Relaxed structures from a DFT study of Ge on Si's site at the coherent twin boundary on (111) in SiC (F-43m)

They can include metastable forms and reference structures, such as a clean host or a free molecule. Learned potentials proposed many of the starting structures, and made any amorphous part.

A guest at one site (C168GeSi167), relaxed in r2SCAN:
336
Lattice="9.2414 -5.3355 0 0 10.671 0 0 0 35.2273" pbc="T T T"
C 4.618 -2.667 1.876
C 7.694 -2.664 1.868
C 0 0.001 1.877
C 3.079 0.001 1.877
C 6.159 0.002 1.876
C 9.24 -0.002 1.876
C 1.54 2.667 1.877
C 4.627 2.672 1.868
C 7.703 2.669 1.876
C 3.081 5.334 1.876
C 6.162 5.337 1.876
C 1.54 7.995 1.868
Si 6.158 -3.555 2.504
Si 9.231 -3.551 2.494
Si 4.619 -0.888 2.505
Si 7.698 -0.888 2.504
Si 3.09 1.784 2.494
Si 6.163 1.78 2.504
Si 1.54 4.445 2.505
Si 4.623 4.448 2.504
Si 7.702 4.447 2.505
Si 0 7.111 2.504
Si 3.08 7.111 2.504
Si 1.54 9.771 2.494
C 9.185 -3.524 4.37
C 4.618 -0.888 4.394
C 7.693 -0.883 4.392
C 3.136 1.811 4.37
C 6.17 1.782 4.392
C 9.239 1.769 4.392
C 1.54 4.444 4.394
C 7.703 4.448 4.394
C 4.628 4.453 4.392
C 3.082 7.105 4.392
C 6.152 7.117 4.392
C 1.54 9.717 4.37
Si 6.158 -1.777 5.022
Si 9.231 -1.767 5.02
Ge 1.54 0.889 5.021
Si 4.635 0.892 5.02
Si 7.701 0.889 5.021
Si 9.236 3.543 5.02
Si 3.09 3.568 5.02
Si 6.163 3.559 5.022
Si 1.54 6.222 5.022
Si 4.621 6.225 5.021
Si 7.686 6.228 5.02
Si 3.085 8.878 5.02
C 7.701 -4.446 6.909
C 3.08 -1.778 6.909
C 6.161 -1.778 6.909
C 4.62 0.889 6.909
C 7.701 0.889 6.909
C 0 3.557 6.909
C 3.08 3.557 6.909
C 6.161 3.557 6.909
C 1.54 6.225 6.909
C 4.621 6.225 6.909
C 0 8.893 6.909
C 1.54 0.889 6.977
Si 4.621 -2.668 7.543
Si 7.701 -2.668 7.543
Si 6.161 0 7.543
Si 4.621 2.668 7.543
Si 7.701 2.668 7.543
Si 0 5.336 7.543
Si 3.081 5.336 7.543
Si 6.161 5.336 7.543
Si 1.54 8.004 7.543
Si 3.086 -0.003 7.557
Si 1.54 2.675 7.556
Si 9.236 5.332 7.556
C 4.621 -2.668 9.436
C 7.702 -2.668 9.436
C 3.085 -0.002 9.445
C 6.162 0 9.436
C 1.54 2.673 9.445
C 4.62 2.668 9.437
C 7.701 2.668 9.436
C 0 5.336 9.436
C 3.081 5.336 9.436
C 6.161 5.336 9.436
C 9.237 5.333 9.445
C 1.541 8.004 9.436
Si 7.7 -4.446 10.066
Si 3.082 -1.78 10.066
Si 6.161 -1.779 10.062
Si 1.541 0.889 10.064
Si 4.623 0.889 10.066
Si 7.701 0.889 10.062
Si -0.001 3.559 10.066
Si 3.082 3.559 10.066
Si 6.161 3.557 10.062
Si 1.54 6.225 10.062
Si 4.621 6.225 10.062
Si -0.001 8.891 10.066
C 6.161 -1.778 11.949
C 7.702 0.89 11.949
C 6.162 3.557 11.949
C 1.541 6.225 11.949
C 4.621 6.225 11.949
C 7.701 -4.445 11.951
C 3.081 -1.779 11.951
C 1.541 0.89 11.951
C 4.622 0.89 11.951
C -0.001 3.558 11.951
C 3.082 3.558 11.951
C 0 8.892 11.951
Si 6.161 -3.556 12.578
Si 1.541 -0.889 12.578
Si 4.621 -0.889 12.578
Si 7.701 -0.889 12.578
Si 0 1.779 12.578
Si 3.081 1.779 12.578
Si 6.162 1.779 12.578
Si 1.541 4.447 12.578
Si 4.622 4.447 12.578
Si 7.702 4.446 12.578
Si 0.001 7.114 12.578
Si 3.081 7.114 12.578
C 6.161 -3.556 14.465
C 1.541 -0.889 14.465
C 4.621 -0.889 14.465
C 7.701 -0.889 14.465
C 0 1.779 14.465
C 3.081 1.779 14.465
C 6.162 1.779 14.465
C 1.541 4.447 14.465
C 4.622 4.447 14.465
C 7.702 4.447 14.465
C 0.001 7.114 14.465
C 3.081 7.114 14.465
Si 4.621 -2.667 15.093
Si 7.702 -2.667 15.092
Si 0.001 0 15.092
Si 3.081 0 15.092
Si 6.161 0.001 15.093
Si 1.541 2.668 15.092
Si 4.622 2.668 15.092
Si 7.702 2.668 15.093
Si 0.001 5.336 15.093
Si 3.081 5.336 15.093
Si 6.162 5.336 15.093
Si 1.541 8.003 15.092
C 4.621 -2.667 16.979
C 7.702 -2.667 16.979
C 0.001 0.001 16.979
C 3.081 0.001 16.979
C 6.161 0.001 16.979
C 1.541 2.668 16.979
C 4.621 2.668 16.979
C 7.702 2.668 16.979
C 0.001 5.336 16.979
C 3.081 5.336 16.979
C 6.162 5.336 16.979
C 1.541 8.004 16.979
Si 7.702 -4.446 17.607
Si 3.081 -1.778 17.607
Si 6.161 -1.778 17.607
Si 1.541 0.89 17.607
Si 4.621 0.89 17.607
Si 7.702 0.89 17.607
Si 0.001 3.557 17.607
Si 3.081 3.558 17.607
Si 6.162 3.558 17.607
Si 1.541 6.225 17.607
Si 4.621 6.225 17.607
Si 0.001 8.893 17.607
C 7.702 -4.446 19.494
C 3.081 -1.778 19.494
C 6.161 -1.778 19.494
C 1.541 0.89 19.494
C 4.621 0.89 19.494
C 7.702 0.89 19.494
C 0 3.558 19.494
C 3.081 3.558 19.494
C 6.161 3.558 19.494
C 1.541 6.225 19.494
C 4.621 6.225 19.494
C 0 8.893 19.494
Si 6.161 -3.556 20.121
Si 1.541 -0.889 20.121
Si 4.621 -0.889 20.121
Si 7.702 -0.889 20.121
Si 0 1.779 20.121
Si 3.081 1.779 20.121
Si 6.161 1.779 20.121
Si 1.541 4.447 20.121
Si 4.621 4.447 20.121
Si 7.702 4.447 20.121
Si 0 7.115 20.121
Si 3.081 7.115 20.121
C 6.161 -3.556 22.008
C 1.54 -0.889 22.008
C 4.621 -0.889 22.008
C 7.701 -0.889 22.008
C 0 1.779 22.008
C 3.081 1.779 22.008
C 6.161 1.779 22.008
C 1.54 4.447 22.008
C 4.621 4.447 22.008
C 7.701 4.447 22.008
C 0 7.115 22.008
C 3.081 7.115 22.008
Si 4.621 -2.667 22.635
Si 7.701 -2.667 22.635
Si 0 0.001 22.635
Si 3.081 0.001 22.635
Si 6.161 0.001 22.635
Si 1.54 2.668 22.635
Si 4.621 2.668 22.635
Si 7.701 2.668 22.635
Si 0 5.336 22.635
Si 3.081 5.336 22.635
Si 6.161 5.336 22.635
Si 1.54 8.004 22.635
C 4.621 -2.667 24.522
C 7.701 -2.667 24.522
C 0 0.001 24.522
C 3.08 0.001 24.522
C 6.161 0.001 24.522
C 1.54 2.668 24.522
C 4.621 2.668 24.522
C 7.701 2.668 24.522
C 0 5.336 24.522
C 3.08 5.336 24.522
C 6.161 5.336 24.522
C 1.54 8.004 24.522
Si 7.701 -4.446 25.154
Si 3.08 -1.778 25.154
Si 6.161 -1.778 25.154
Si 1.54 0.89 25.154
Si 4.621 0.89 25.154
Si 7.701 0.89 25.154
Si 0 3.558 25.154
Si 3.08 3.558 25.154
Si 6.161 3.558 25.154
Si 1.54 6.225 25.154
Si 4.621 6.225 25.154
Si 0 8.893 25.154
C 7.701 -4.446 27.046
C 3.08 -1.778 27.046
C 6.161 -1.778 27.046
C 1.54 0.89 27.046
C 4.62 0.89 27.046
C 7.701 0.89 27.046
C 0 3.558 27.046
C 3.08 3.558 27.046
C 6.161 3.558 27.046
C 1.54 6.225 27.046
C 4.62 6.225 27.046
C 0 8.893 27.046
Si 4.62 -2.667 27.671
Si 7.701 -2.667 27.672
Si 0 0.001 27.671
Si 3.08 0.001 27.671
Si 6.161 0.001 27.671
Si 1.54 2.668 27.671
Si 4.62 2.668 27.672
Si 7.701 2.668 27.671
Si 0 5.336 27.671
Si 3.08 5.336 27.671
Si 6.16 5.336 27.671
Si 1.54 8.004 27.672
C 4.62 -2.667 29.558
C 7.701 -2.667 29.558
C 0 0.001 29.558
C 3.08 0.001 29.558
C 6.16 0.001 29.558
C 1.54 2.668 29.558
C 4.62 2.668 29.558
C 7.701 2.668 29.558
C -0.001 5.336 29.558
C 3.08 5.336 29.558
C 6.16 5.336 29.558
C 1.54 8.004 29.558
Si 6.16 -3.557 30.186
Si 1.54 -0.889 30.186
Si 4.62 -0.889 30.185
Si 7.701 -0.889 30.186
Si -0.001 1.779 30.186
Si 3.08 1.779 30.186
Si 6.16 1.779 30.186
Si 1.54 4.446 30.185
Si 4.62 4.447 30.186
Si 7.701 4.447 30.185
Si -0.001 7.114 30.186
Si 3.08 7.114 30.186
C 6.16 -3.557 32.073
C 1.54 -0.889 32.073
C 4.62 -0.889 32.072
C 7.7 -0.889 32.073
C -0.001 1.779 32.073
C 3.08 1.779 32.073
C 6.16 1.779 32.073
C 1.54 4.446 32.072
C 4.62 4.447 32.073
C 7.701 4.447 32.072
C -0.001 7.114 32.073
C 3.08 7.114 32.073
Si 7.701 -4.446 32.7
Si 3.08 -1.778 32.7
Si 6.159 -1.778 32.7
Si 1.54 0.89 32.7
Si 4.62 0.89 32.7
Si 7.701 0.89 32.701
Si -0.001 3.557 32.7
Si 3.08 3.557 32.7
Si 6.161 3.558 32.7
Si 1.54 6.224 32.699
Si 4.62 6.225 32.701
Si -0.001 8.893 32.7
C 7.701 -4.445 34.587
C 3.079 -1.778 34.587
C 6.158 -1.777 34.586
C 9.24 -1.779 34.587
C 1.54 0.89 34.588
C 4.62 0.89 34.587
C 7.701 0.89 34.588
C 3.08 3.557 34.587
C 6.163 3.559 34.586
C 1.54 6.222 34.586
C 4.62 6.225 34.588
C 0 8.893 34.587
Si 4.619 -2.667 35.216
Si 7.697 -2.666 35.212
Si 0 0 35.215
Si 3.08 0 35.215
Si 6.159 0.001 35.216
Si 1.54 2.668 35.215
Si 4.623 2.67 35.212
Si 7.702 2.668 35.216
Si -0.001 5.335 35.216
Si 3.08 5.335 35.216
Si 6.161 5.336 35.216
Si 1.54 8 35.212

A guest at one site (C168GeSi167), relaxed in r2SCAN:
336
Lattice="9.2414 -5.3355 0 0 10.671 0 0 0 35.2273" pbc="T T T"
C 4.621 -2.668 1.877
C 7.702 -2.668 1.877
C 0 -0.001 1.877
C 3.081 0 1.877
C 6.161 -0.001 1.877
C 1.541 2.667 1.877
C 4.621 2.667 1.877
C 7.701 2.667 1.877
C 0 5.335 1.877
C 3.081 5.335 1.877
C 6.161 5.335 1.877
C 1.541 8.003 1.877
Si 6.161 -3.558 2.504
Si 1.541 -0.89 2.505
Si 4.621 -0.89 2.505
Si 7.702 -0.89 2.504
Si 0 1.778 2.505
Si 3.081 1.778 2.505
Si 6.161 1.778 2.505
Si 1.541 4.446 2.505
Si 4.621 4.446 2.505
Si 7.701 4.446 2.504
Si 0 7.113 2.504
Si 3.081 7.114 2.504
C 6.161 -3.558 4.39
C 1.541 -0.89 4.392
C 4.621 -0.89 4.392
C 7.702 -0.89 4.391
C 0 1.778 4.392
C 3.081 1.778 4.392
C 6.161 1.778 4.392
C 1.541 4.446 4.392
C 4.621 4.446 4.392
C 7.701 4.445 4.391
C 0 7.113 4.39
C 3.081 7.114 4.391
Si 7.701 -4.447 5.018
Si 3.081 -1.779 5.019
Si 6.162 -1.78 5.018
Si 1.541 0.889 5.019
Si 4.621 0.889 5.019
Si 7.702 0.889 5.018
Si 0.001 3.556 5.019
Si 3.081 3.557 5.019
Si 6.161 3.556 5.019
Si 1.54 6.225 5.018
Si 4.622 6.225 5.018
Si 0 8.891 5.018
C 3.081 -1.779 6.906
C 6.162 -1.78 6.904
C 1.54 0.888 6.906
C 4.622 0.888 6.906
C 7.703 0.889 6.904
C 0.001 3.556 6.906
C 3.081 3.557 6.906
C 6.161 3.556 6.906
C 1.54 6.225 6.904
C 4.622 6.225 6.904
C 7.7 6.224 6.904
C 0 8.891 6.904
Si 4.622 -2.668 7.538
Si 7.702 -2.669 7.538
Si 3.081 -0.001 7.538
Si 6.165 -0.003 7.534
Si 1.541 2.667 7.538
Si 4.621 2.667 7.538
Si 7.701 2.666 7.538
Si 0.002 5.335 7.538
Si 3.081 5.339 7.534
Si 6.161 5.335 7.538
Si 9.239 5.333 7.534
Si 1.54 8.003 7.538
C 4.622 -2.666 9.431
C 7.703 -2.67 9.431
C 3.081 0 9.432
C 6.169 -0.005 9.423
C 1.542 2.667 9.432
C 4.621 2.667 9.432
C 7.701 2.665 9.43
C 0.003 5.335 9.43
C 3.081 5.343 9.423
C 6.159 5.335 9.431
C 9.235 5.331 9.423
C 1.54 8.005 9.431
Si 1.531 0.883 10.047
Si 4.631 0.883 10.047
Si 3.081 3.568 10.047
Si 3.081 -1.778 10.058
Si 6.165 -1.781 10.056
Si 7.705 0.887 10.056
Si 0.002 3.556 10.058
Si 6.161 3.556 10.058
Si 9.239 3.555 10.056
Si 1.541 6.227 10.056
Si 4.621 6.227 10.056
Si 7.699 6.222 10.056
C 3.081 -1.777 11.946
C 6.169 -1.785 11.945
C 1.485 0.856 11.922
C 4.678 0.856 11.922
C 7.711 0.886 11.945
C 0.003 3.555 11.946
C 3.081 3.621 11.922
C 6.16 3.555 11.946
C 9.235 3.55 11.945
C 1.54 6.234 11.945
C 4.624 6.234 11.945
C 7.693 6.221 11.945
Si 6.162 -3.558 12.574
Si 9.228 -3.561 12.573
Si 4.632 -0.901 12.573
Si 7.705 -0.891 12.574
Ge 3.081 1.778 12.575
Si 6.177 1.775 12.573
Si 7.7 4.444 12.574
Si 1.536 4.46 12.573
Si 4.626 4.46 12.573
Si 0.001 7.113 12.574
Si 3.082 7.117 12.574
Si 1.531 9.77 12.573
C 6.162 -3.557 14.463
C 1.542 -0.889 14.462
C 4.621 -0.889 14.462
C 7.702 -0.89 14.463
C 0.001 1.778 14.462
C 3.082 1.778 14.532
C 6.162 1.778 14.462
C 1.541 4.446 14.462
C 4.622 4.446 14.462
C 7.702 4.446 14.463
C 0.001 7.114 14.463
C 3.082 7.114 14.463
Si 4.622 -2.669 15.091
Si 7.702 -2.668 15.091
Si 0.001 0 15.091
Si 3.082 -0.007 15.106
Si 6.162 0 15.091
Si 1.535 2.671 15.106
Si 4.628 2.671 15.106
Si 7.703 2.668 15.091
Si 0.001 5.335 15.091
Si 3.082 5.335 15.091
Si 6.162 5.335 15.091
Si 1.541 8.003 15.091
C 4.621 -2.668 16.98
C 7.702 -2.667 16.98
C 0.001 0 16.979
C 3.081 -0.005 16.99
C 6.162 0 16.979
C 1.537 2.67 16.99
C 4.626 2.67 16.99
C 7.703 2.668 16.98
C 0 5.335 16.98
C 3.081 5.335 16.979
C 6.163 5.335 16.98
C 1.542 8.003 16.98
Si 7.702 -4.446 17.607
Si 6.161 -1.779 17.607
Si 9.24 -1.777 17.612
Si 1.541 0.889 17.611
Si 4.622 0.889 17.611
Si 7.702 0.89 17.607
Si 3.081 3.558 17.611
Si 6.165 3.558 17.612
Si 1.541 6.224 17.607
Si 4.622 6.224 17.607
Si 0.002 8.892 17.607
Si 3.081 8.889 17.612
C 7.702 -4.446 19.495
C 6.161 -1.778 19.495
C 1.541 0.889 19.497
C 4.622 0.889 19.497
C 7.702 0.89 19.495
C -0.001 3.558 19.498
C 3.081 3.558 19.497
C 6.164 3.558 19.498
C 1.541 6.224 19.495
C 4.622 6.224 19.495
C 0.001 8.893 19.495
C 3.081 8.891 19.498
Si 6.162 -3.557 20.123
Si 1.541 -0.89 20.124
Si 4.621 -0.89 20.124
Si 7.701 -0.889 20.124
Si 0 1.779 20.124
Si 3.081 1.779 20.124
Si 6.162 1.779 20.124
Si 1.541 4.447 20.124
Si 4.622 4.446 20.124
Si 7.703 4.447 20.124
Si 0.001 7.114 20.123
Si 3.081 7.113 20.124
C 6.162 -3.557 22.01
C 1.541 -0.889 22.011
C 4.621 -0.889 22.011
C 7.701 -0.889 22.011
C 0.001 1.779 22.011
C 3.081 1.779 22.011
C 6.162 1.779 22.011
C 1.541 4.447 22.011
C 4.622 4.447 22.011
C 7.703 4.447 22.011
C 0.001 7.114 22.01
C 3.081 7.113 22.011
Si 4.621 -2.668 22.638
Si 7.702 -2.667 22.638
Si 0.001 0 22.638
Si 3.081 0 22.638
Si 6.161 0 22.638
Si 1.541 2.668 22.638
Si 4.621 2.668 22.638
Si 7.702 2.668 22.638
Si 0 5.336 22.638
Si 3.081 5.335 22.638
Si 6.162 5.336 22.638
Si 1.541 8.003 22.638
C 4.621 -2.668 24.524
C 7.702 -2.668 24.524
C 0.001 0 24.525
C 3.081 0 24.524
C 6.161 0 24.525
C 1.541 2.668 24.524
C 4.621 2.668 24.524
C 7.702 2.668 24.524
C 0 5.336 24.524
C 3.081 5.336 24.525
C 6.162 5.336 24.524
C 1.541 8.003 24.524
Si 7.702 -4.446 25.157
Si 3.081 -1.778 25.156
Si 6.161 -1.778 25.157
Si 1.541 0.889 25.157
Si 4.621 0.889 25.157
Si 7.702 0.889 25.157
Si 0 3.557 25.156
Si 3.081 3.557 25.157
Si 6.161 3.557 25.156
Si 1.541 6.225 25.157
Si 4.621 6.225 25.157
Si 0.001 8.893 25.157
C 7.701 -4.446 27.049
C 3.081 -1.778 27.049
C 6.161 -1.778 27.049
C 1.541 0.889 27.049
C 4.621 0.889 27.049
C 7.701 0.889 27.049
C 0 3.557 27.049
C 3.081 3.557 27.049
C 6.161 3.557 27.049
C 1.54 6.225 27.049
C 4.621 6.225 27.049
C 0 8.893 27.049
Si 4.621 -2.668 27.674
Si 7.701 -2.668 27.674
Si 0 0 27.674
Si 3.081 0 27.674
Si 6.161 0 27.674
Si 1.54 2.668 27.674
Si 4.621 2.668 27.674
Si 7.701 2.668 27.674
Si 0 5.336 27.674
Si 3.081 5.336 27.674
Si 6.161 5.336 27.674
Si 1.54 8.003 27.674
C 4.621 -2.668 29.561
C 7.701 -2.668 29.561
C 0 0 29.561
C 3.081 0 29.561
C 6.161 0 29.561
C 1.54 2.668 29.561
C 4.621 2.668 29.561
C 7.701 2.668 29.561
C 0 5.335 29.561
C 3.081 5.335 29.561
C 6.161 5.335 29.561
C 1.54 8.003 29.561
Si 6.161 -3.557 30.189
Si 1.54 -0.889 30.189
Si 4.621 -0.889 30.189
Si 7.701 -0.889 30.189
Si 0 1.778 30.189
Si 3.081 1.778 30.189
Si 6.161 1.778 30.189
Si 1.54 4.446 30.189
Si 4.621 4.446 30.189
Si 7.701 4.446 30.189
Si 0 7.114 30.189
Si 3.081 7.114 30.189
C 6.161 -3.557 32.075
C 1.54 -0.889 32.075
C 4.621 -0.889 32.075
C 7.701 -0.889 32.075
C 0 1.778 32.075
C 3.081 1.778 32.076
C 6.161 1.778 32.075
C 1.54 4.446 32.075
C 4.621 4.446 32.075
C 7.701 4.446 32.075
C 0 7.114 32.075
C 3.081 7.114 32.075
Si 7.701 -4.446 32.703
Si 3.081 -1.779 32.703
Si 6.161 -1.779 32.703
Si 1.54 0.889 32.703
Si 4.621 0.889 32.703
Si 7.701 0.889 32.703
Si 0 3.557 32.703
Si 3.081 3.557 32.703
Si 6.161 3.557 32.703
Si 1.54 6.225 32.703
Si 4.621 6.225 32.703
Si 0 8.892 32.703
C 7.701 -4.447 34.59
C 3.081 -1.779 34.59
C 6.161 -1.779 34.59
C 1.54 0.889 34.59
C 4.621 0.889 34.59
C 7.701 0.889 34.59
C 0 3.557 34.59
C 3.081 3.557 34.59
C 6.161 3.557 34.59
C 1.54 6.224 34.59
C 4.621 6.224 34.59
C 0 8.892 34.59
Si 4.621 -2.668 35.217
Si 7.701 -2.668 35.217
Si 0 0 35.217
Si 3.081 0 35.217
Si 6.161 0 35.217
Si 1.54 2.667 35.217
Si 4.621 2.667 35.217
Si 7.701 2.667 35.217
Si 0 5.335 35.217
Si 3.081 5.335 35.217
Si 6.161 5.335 35.217
Si 1.54 8.003 35.217
